Relaxed crystal structures

Gd2NbO5 (P4mm), relaxed in r2SCAN:
{"group": "P4mm", "cell": {"a": 3.936, "c": 8.59}, "sites": [["Gd", "1a", 0, 0, 0], ["Gd", "1b", 0.5, 0.5, 0.2712], ["Nb", "1a", 0, 0, 0.5285], ["O", "1a", 0, 0, 0.738], ["O", "2c", 0.5, 0, 0.116], ["O", "2c", 0.5, 0, 0.4429]]}

Gd2NbO5 (Pnma), relaxed in r2SCAN:
{"group": "Pnma", "cell": {"a": 10.661, "b": 3.771, "c": 11.545}, "sites": [["Gd", "4c", 0.1277, 0.25, 0.2316], ["Gd", "4c", 0.1325, 0.25, 0.5606], ["Nb", "4c", 0.1579, 0.25, 0.8916], ["O", "4c", 0.4988, 0.25, 0.1039], ["O", "4c", 0.2314, 0.25, 0.0528], ["O", "4c", 0.2466, 0.25, 0.738], ["O", "4c", 0.4914, 0.25, 0.6564], ["O", "4c", 0.2661, 0.25, 0.3925]]}

Gd2NbO5 (C2/m), relaxed in r2SCAN:
{"group": "C2/m", "cell": {"a": 12.004, "b": 5.938, "c": 8.448, "beta": 131.7}, "sites": [["Gd", "4i", 0.1269, 0, 0.9533], ["Gd", "4i", 0.1744, 0.5, 0.2552], ["Nb", "4h", 0.5, 0.2218, 0.5], ["O", "4g", 0, 0.2494, 0], ["O", "8j", 0.3075, 0.2607, 0.2074], ["O", "4i", 0.4112, 0, 0.5771], ["O", "4i", 0.4254, 0.5, 0.5795]]}

Gd2NbO5 (P21/c), relaxed in r2SCAN:
{"group": "P2_1/n", "cell": {"a": 3.729, "b": 7.542, "c": 15.767, "beta": 91.42}, "sites": [["Gd", "4e", 0.2426, 0.0938, 0.0892], ["Gd", "4e", 0.2453, 0.1338, 0.7343], ["Nb", "4e", 0.2242, 0.1245, 0.4249], ["O", "4e", 0.2605, 0.2953, 0.3321], ["O", "4e", 0.2391, 0.3505, 0.5006], ["O", "4e", 0.2368, 0.394, 0.1497], ["O", "4e", 0.2476, 0.4044, 0.6779], ["O", "4e", 0.2565, 0.9224, 0.5396]]}

Gd2NbO5 (P2/c), relaxed in r2SCAN:
{"group": "P2/c", "cell": {"a": 8.187, "b": 5.402, "c": 5.438, "beta": 104.65}, "sites": [["Gd", "4g", 0.3253, 0.2269, 0.4261], ["Nb", "2e", 0, 0.7893, 0.25], ["O", "2f", 0.5, 0.9906, 0.25], ["O", "4g", 0.1483, 0.0628, 0.0617], ["O", "4g", 0.1644, 0.4209, 0.6907]]}

Gd2NbO5 (Cm), relaxed in r2SCAN:
{"group": "Cm", "cell": {"a": 11.821, "b": 5.885, "c": 6.58, "beta": 95.69}, "sites": [["Gd", "2a", 0.85, 0, 0.953], ["Gd", "2a", 0.1564, 0, 0.0334], ["Gd", "2a", 0.9535, 0.5, 0.2324], ["Gd", "2a", 0.0447, 0.5, 0.7537], ["Nb", "4b", 0.753, 0.2311, 0.4909], ["O", "4b", 0.0034, 0.2515, -0.0049], ["O", "4b", 0.8, 0.2502, 0.2033], ["O", "4b", 0.2056, 0.2571, 0.7766], ["O", "2a", 0.8738, 0, 0.6085], ["O", "2a", 0.8762, 0.5, 0.5493], ["O", "2a", 0.6179, 0, 0.4358], ["O", "2a", 0.6489, 0.5, 0.3851]]}

Gd2NbO5 (P4/n), relaxed in r2SCAN:
{"group": "P4/n", "origin": 2, "cell": {"a": 8.614, "c": 5.205}, "sites": [["Gd", "8g", 0.101, 0.8974, 0.2486], ["Nb", "2c", 0.25, 0.25, 0.136], ["Nb", "2c", 0.25, 0.25, 0.6222], ["O", "2a", 0.25, 0.75, 0], ["O", "2b", 0.25, 0.75, 0.5], ["O", "8g", 0.0619, 0.1687, 0.3855], ["O", "8g", 0.1695, 0.0622, 0.886]]}
